Relaxed surfaces of CoZr9Pd9BiPb8 (P31m)

Miller indices refer to the conventional cell with roughly a = 7.9 Å, c = 11.2 Å. A slab's termination, or an adsorbate's site, needn't be the most stable one. Unless it was free, the lattice is the bulk crystal's, which may come from another functional.

A (10-10) slab (2 Bi, 2 Co, 16 Pb, 18 Pd and 18 Zr atoms, net moment 0.6 μB), relaxed in r2SCAN:
56
Lattice="7.9094 0 0 0 11.2121 0 0 0 26.4991" pbc="T T F"
Pb 2.534 1 7.237
Pb 5.139 4.758 7.275
Pb 7.836 8.478 7.272
Zr 5.282 10.309 7.6
Pd 5.304 1.835 7.703
Zr 7.824 2.841 7.704
Pd 0.029 5.578 7.655
Zr 2.591 6.576 7.687
Pd 2.699 9.332 7.706
Co 3.862 0.105 9.679
Pd 1.374 1.844 9.818
Zr 4.006 2.854 9.789
Pd 3.975 5.608 9.839
Zr 6.655 6.489 9.752
Pd 6.573 9.322 9.818
Zr 1.291 10.226 9.778
Pb 6.665 0.899 9.879
Pb 1.37 4.632 9.862
Bi 4.001 8.356 9.875
Pb 2.637 0.93 12.123
Pd 5.281 1.862 12.1
Zr 0.02 2.804 12.111
Pb 5.296 4.666 12.098
Pd 0.025 5.585 12.112
Zr 2.634 6.513 12.145
Pb 7.908 8.385 12.09
Pd 2.645 9.325 12.111
Zr 5.276 10.277 12.131
Pb 6.592 0.93 14.376
Pd 1.326 1.862 14.399
Zr 3.975 2.804 14.388
Pb 1.341 4.666 14.401
Pd 3.979 5.585 14.387
Zr 6.589 6.513 14.354
Pb 3.954 8.385 14.409
Pd 6.6 9.325 14.388
Zr 1.321 10.277 14.368
Pb 2.711 0.899 16.62
Pb 5.325 4.632 16.637
Bi 0.046 8.356 16.624
Pd 5.329 1.844 16.681
Zr 0.052 2.854 16.71
Pd 0.021 5.608 16.66
Zr 2.7 6.489 16.747
Pd 2.619 9.322 16.681
Zr 5.246 10.226 16.721
Co 7.817 0.105 16.82
Pd 1.35 1.835 18.796
Zr 3.869 2.841 18.795
Pd 3.984 5.578 18.844
Zr 6.546 6.576 18.813
Pd 6.653 9.332 18.793
Zr 1.327 10.309 18.899
Pb 1.185 4.758 19.224
Pb 3.881 8.478 19.227
Pb 6.488 1 19.262

A (0001) slab (1 Bi, 1 Co, 8 Pb, 9 Pd and 9 Zr atoms, net moment 2 μB), relaxed in r2SCAN with the first 10 atoms held:
28
Lattice="7.9094 0 0 -3.9547 6.8498 0 0 0 24.3702" pbc="T T F"
Co 0 0 10.398
Pb 2.684 0 11.298
Pb -1.342 2.325 11.298
Pb 2.613 4.525 11.298
Pd 5.308 0 12.23
Pd 1.301 2.253 12.23
Pd -2.654 4.597 12.23
Zr 0 0 13.185
Zr 3.955 2.283 13.16
Zr 0 4.567 13.16
Bi 0 0 7.467
Pb 3.955 2.283 7.774
Pb 0 4.567 7.774
Pd 2.612 0 8.553
Pd -1.306 2.262 8.553
Pd 2.649 4.588 8.553
Zr 5.264 0 9.372
Zr 1.323 2.291 9.372
Zr -2.632 4.559 9.372
Pb 5.277 0 15.005
Pb 1.316 2.28 15.005
Pb -2.639 4.57 15.005
Pd 3.955 2.283 16.049
Pd 0 4.567 16.049
Pd 0 0 16.088
Zr 2.639 0 16.676
Zr -1.319 2.285 16.676
Zr 2.635 4.565 16.676

A (10-11) slab (2 Bi, 2 Co, 16 Pb, 18 Pd and 18 Zr atoms, net moment 1.9 μB), relaxed in r2SCAN with the first 21 atoms held:
56
Lattice="7.9094 0 0 3.9547 13.1389 0 0 0 26.6968" pbc="T T F"
Zr 5.287 4.002 11.437
Zr 3.955 8.416 11.43
Zr 10.534 12.762 11.386
Pb 3.955 1.217 12.383
Pb 2.613 5.594 12.431
Pb 9.227 9.984 12.388
Pd 6.605 1.997 12.887
Pd 5.255 6.427 12.855
Pd 3.955 10.777 12.872
Zr 1.332 2.837 13.345
Zr 7.909 7.204 13.366
Zr 6.615 11.561 13.352
Pb 6.567 4.447 14.308
Pb 5.274 8.793 14.337
Bi 3.955 13.133 14.312
Pd 2.61 0.819 14.816
Pd 7.909 9.587 14.821
Pd 9.21 5.205 14.855
Zr 5.246 1.634 15.314
Zr 3.955 6.014 15.314
Zr 10.534 10.36 15.318
Pb 10.066 7.839 8.002
Zr 4.569 6.093 8.093
Pb 8.865 12.519 8.239
Bi 3.808 3.247 8.331
Pd 4.951 8.669 9.008
Pd 6.491 4.358 9.075
Pd 11.656 13.05 9.098
Zr 9.259 5.142 9.403
Zr 7.72 9.55 9.401
Zr 10.472 10.38 9.401
Zr 2.566 0.801 9.573
Co 3.686 5.998 10.11
Pb 6.627 6.786 10.345
Pb 7.91 2.387 10.351
Pb 5.32 11.173 10.378
Pd 9.279 7.604 10.863
Pd 7.947 11.95 10.926
Pd 2.662 3.25 10.961
Co 7.91 2.456 15.908
Pb 9.216 7.607 16.213
Pb 2.722 3.237 16.383
Pb 7.955 11.994 16.406
Pd 5.36 4.064 16.716
Pd 3.95 8.395 16.7
Pd 10.613 12.77 16.68
Zr 6.509 9.204 17.193
Zr 1.255 0.331 17.287
Zr 7.842 4.874 17.314
Pb 6.456 1.968 18.33
Pb 5.2 6.377 18.462
Pb 3.643 10.749 18.493
Pd 1.167 2.75 18.558
Pd 7.911 7.27 18.562
Pd 6.345 11.402 18.587
Zr 2.711 7.958 18.9

A (10-12) slab (3 Bi, 3 Co, 24 Pb, 27 Pd and 27 Zr atoms, net moment 1.7 μB), relaxed in r2SCAN with the first 28 atoms held:
84
Lattice="7.9094 0 0 0 17.7028 0 0 0 27.3178" pbc="T T F"
Zr 6.579 13.014 11.838
Zr 1.291 1.213 11.872
Pb 2.613 4.2 11.852
Zr 3.955 7.114 11.872
Pb 5.272 10.061 11.868
Pb 0 15.955 11.86
Co 3.955 1.831 12.627
Pd 5.255 4.735 12.618
Pd 0 10.649 12.586
Pd 2.65 16.561 12.564
Pb 6.639 2.401 13.324
Zr 0 5.347 13.318
Pb 1.319 8.293 13.314
Zr 2.66 11.231 13.297
Pb 3.955 14.189 13.306
Zr 5.287 17.13 13.333
Pd 1.353 2.991 14.045
Pd 3.955 8.883 14.033
Pd 6.605 14.758 14.039
Bi 0 12.397 14.723
Zr 1.332 15.4 14.749
Pb 2.613 0.602 14.796
Zr 3.955 3.596 14.784
Pb 5.274 6.528 14.759
Zr 6.579 9.448 14.757
Pd 5.255 1.248 15.472
Pd 0 7.116 15.479
Pd 2.61 13.009 15.471
Pb 1.077 14.931 7.219
Pb 6.543 9.404 7.317
Zr 5.223 6.641 7.623
Pb 3.923 3.946 7.685
Zr 7.696 12.221 7.818
Pd 6.641 4.44 8.325
Co 7.764 7.151 8.296
Pd 3.656 15.714 8.325
Pd 1.302 10.046 8.37
Pb 7.767 1.924 8.673
Pb 5.173 13.41 8.749
Pb 2.623 7.616 8.786
Zr 1.345 4.76 8.987
Zr 3.992 10.56 8.996
Zr 6.433 16.315 8.995
Zr 1.255 17.175 9.154
Pd 2.571 2.394 9.736
Pd 7.885 14.156 9.747
Pd 5.288 8.299 9.753
Bi 4.007 0.068 10.317
Zr 5.303 3.043 10.361
Zr 0.028 8.899 10.433
Zr 2.676 14.66 10.43
Pb 6.59 5.977 10.548
Pb 1.357 11.814 10.458
Pd 6.647 0.632 11.071
Pd 1.338 6.559 11.14
Pd 3.99 12.389 11.147
Pb 3.968 10.692 16.139
Pb 6.595 16.636 16.141
Pb 1.331 4.81 16.152
Zr 2.656 7.708 16.227
Zr 5.233 13.635 16.232
Zr 0.021 1.832 16.28
Pd 3.967 5.337 16.915
Pd 6.62 11.238 16.88
Pd 1.31 17.09 16.937
Co 7.874 14.153 17.01
Zr 3.908 0.058 17.631
Zr 6.55 5.938 17.59
Zr 1.331 11.782 17.651
Pb 5.368 2.953 17.785
Pb 0.106 8.84 17.77
Pb 2.729 14.747 17.838
Pd 5.377 15.443 18.24
Pd 0.092 3.626 18.258
Pd 2.761 9.464 18.26
Zr 5.318 9.946 18.832
Zr 2.65 3.968 18.859
Zr 7.894 15.939 18.987
Bi 3.653 6.91 19.33
Pb 1.017 1.095 19.373
Pb 6.223 12.869 19.351
Pd 6.326 7.609 19.593
Pd 0.985 13.513 19.592
Pd 3.734 1.683 19.653

A (11-21) slab (3 Bi, 3 Co, 24 Pb, 27 Pd and 27 Zr atoms, net moment 2.6 μB), relaxed in r2SCAN with the first 37 atoms held:
84
Lattice="13.6995 0 0 -6.8498 11.8891 0 0 0 27.7537" pbc="T T F"
Bi 6.85 11.833 11.527
Pb -2.283 11.868 11.514
Pb 2.283 11.868 11.514
Zr 2.307 2.199 12.143
Zr 6.85 2.185 12.105
Zr 11.393 2.199 12.143
Pd -2.283 9.23 12.445
Pd 2.283 9.23 12.445
Pd 6.85 9.229 12.445
Pb 4.525 4.395 12.727
Pb 9.174 4.395 12.727
Pb 0 4.418 12.795
Zr -2.283 6.596 13.374
Zr 2.283 6.596 13.374
Zr 6.85 6.62 13.365
Pd 0 1.723 13.666
Pd 4.59 1.736 13.704
Pd 9.11 1.736 13.704
Pb -4.566 8.792 13.998
Pb 0 8.791 13.996
Pb 4.566 8.792 13.998
Co 6.85 3.992 14.292
Zr -2.304 10.969 14.614
Zr 2.304 10.969 14.614
Zr 6.85 10.98 14.648
Pd 4.597 6.152 14.909
Pd 9.103 6.152 14.909
Pd 0 6.17 14.959
Pb 2.283 1.295 15.244
Pb 11.416 1.295 15.244
Bi 6.85 1.259 15.256
Zr 0 3.501 15.834
Zr 4.543 3.514 15.873
Zr 9.157 3.514 15.873
Pd -4.567 10.545 16.174
Pd 0 10.544 16.175
Pd 4.567 10.545 16.174
Pd 0 3.98 7.448
Pb 2.716 3.248 8.769
Pb 10.984 3.248 8.769
Zr 0 1.808 8.922
Pd 0 7.921 9
Zr 0 5.219 9.645
Zr 4.588 5.456 9.862
Zr 9.111 5.456 9.862
Pd 6.85 0.309 10.101
Pd 2.254 0.517 10.067
Pd 11.446 0.517 10.067
Pb -2.449 7.547 10.11
Pb 2.449 7.547 10.11
Pb 6.85 7.551 10.117
Co 0 2.891 10.831
Zr -4.545 9.618 10.943
Zr 4.545 9.618 10.943
Zr 0 9.64 10.962
Pd -2.251 4.847 11.202
Pd 2.251 4.847 11.202
Pd 6.85 4.78 11.209
Pb -2.347 5.716 16.409
Pb 2.347 5.716 16.409
Pb 6.85 5.784 16.699
Zr 0 7.969 17.14
Zr 4.645 7.956 17.094
Zr 9.055 7.956 17.094
Pd 6.85 3.055 17.308
Pd 2.204 3.074 17.372
Pd 11.495 3.074 17.372
Co 0 5.257 17.9
Pb -2.297 10.059 17.869
Pb 2.297 10.059 17.869
Pb 6.85 10.098 17.933
Zr 2.276 0.431 18.229
Zr 11.424 0.431 18.229
Zr 6.85 0.585 18.314
Pd -2.34 7.352 18.533
Pd 2.34 7.352 18.533
Bi 0 2.44 19.135
Pb 4.603 3.008 19.147
Pb 9.097 3.008 19.147
Zr -2.105 4.795 19.443
Zr 2.105 4.795 19.443
Pd 4.536 0.289 19.641
Pd 9.164 0.289 19.641
Pb 0 6.853 20.182

A (2-1-11) slab (3 Bi, 3 Co, 24 Pb, 27 Pd and 27 Zr atoms, net moment 4.9 μB), relaxed in r2SCAN with the first 28 atoms held:
84
Lattice="13.6995 0 0 6.8498 11.8891 0 0 0 25.2956" pbc="T T F"
Zr 4.546 5.276 11.235
Zr 9.154 5.276 11.235
Zr 6.85 9.269 11.23
Zr 2.283 1.335 11.255
Zr 11.416 1.335 11.255
Zr 6.85 1.358 11.264
Zr 13.7 5.264 11.269
Zr 11.393 9.256 11.268
Zr 16.006 9.256 11.268
Pd 4.597 0.025 12.173
Pd 9.103 0.025 12.173
Pd 13.7 0.008 12.222
Pd 6.85 3.967 12.184
Pd 11.416 3.968 12.184
Pd 15.983 3.968 12.184
Pd 4.59 7.916 12.193
Pd 9.11 7.916 12.193
Pd 13.7 7.929 12.155
Pb 4.566 2.652 13.119
Pb 9.134 2.652 13.119
Pb 13.7 2.653 13.117
Bi 6.85 6.571 13.102
Pb 11.416 6.607 13.115
Pb 15.983 6.607 13.115
Pb 9.174 10.599 13.1
Pb 18.225 10.599 13.1
Pb 13.7 10.575 13.168
Co 6.85 9.303 14.066
Zr 13.7 2.634 7.735
Zr 4.566 2.652 7.728
Zr 9.133 2.652 7.728
Zr 6.85 6.604 7.722
Zr 11.389 6.586 7.727
Zr 16.01 6.586 7.727
Zr 9.121 10.566 7.737
Zr 13.7 10.591 7.711
Zr 18.278 10.566 7.737
Pd 2.265 1.332 8.336
Pd 11.435 1.332 8.336
Pd 13.7 5.248 8.326
Pd 4.57 5.283 8.338
Pd 9.13 5.283 8.338
Pd 6.85 9.246 8.329
Pd 11.392 9.24 8.341
Pd 16.007 9.24 8.341
Pd 6.85 1.341 8.35
Pb 0 0 9.429
Pb 4.537 0.02 9.386
Pb 9.162 0.02 9.386
Pb 2.282 3.962 9.41
Pb 6.85 3.976 9.409
Pb 11.417 3.962 9.41
Pb 4.579 7.919 9.412
Pb 9.121 7.919 9.412
Bi 13.7 7.893 9.364
Co 13.7 10.61 10.388
Zr 13.7 7.879 14.92
Zr 6.85 3.963 15.042
Zr 11.476 4.009 15.036
Zr 15.923 4.009 15.036
Zr 9.172 7.966 15.047
Zr 18.227 7.966 15.047
Zr 13.7 0.03 15.058
Zr 11.415 11.874 15.052
Zr 15.984 11.874 15.052
Pd 6.85 6.63 15.818
Pd 9.124 10.579 15.849
Pd 18.275 10.579 15.849
Pd 4.564 2.657 15.866
Pd 9.135 2.657 15.866
Pd 13.7 2.676 15.89
Pd 11.47 6.613 15.907
Pd 15.929 6.613 15.907
Pd 13.7 10.55 15.934
Pb 2.291 1.339 16.623
Pb 6.85 1.328 16.627
Pb 11.408 1.339 16.623
Pb 4.552 5.307 16.614
Pb 9.147 5.307 16.614
Pb 11.395 9.265 16.81
Pb 16.004 9.265 16.81
Pb 6.85 9.249 16.885
Bi 13.7 5.267 17.081
Co 13.7 7.998 17.358
